Relaxed crystal structures

TiVTe (F-43m), relaxed in PBE:
{"group": "F-43m", "cell": {"a": 6.254}, "sites": [["Ti", "4a", 0, 0, 0], ["V", "4c", 0.25, 0.25, 0.25], ["Te", "4b", 0.5, 0.5, 0.5]]}

TiAuSn (F-43m), relaxed in PBE:
{"group": "F-43m", "cell": {"a": 6.385}, "sites": [["Ti", "4a", 0, 0, 0], ["Au", "4c", 0.25, 0.25, 0.25], ["Sn", "4b", 0.5, 0.5, 0.5]]}
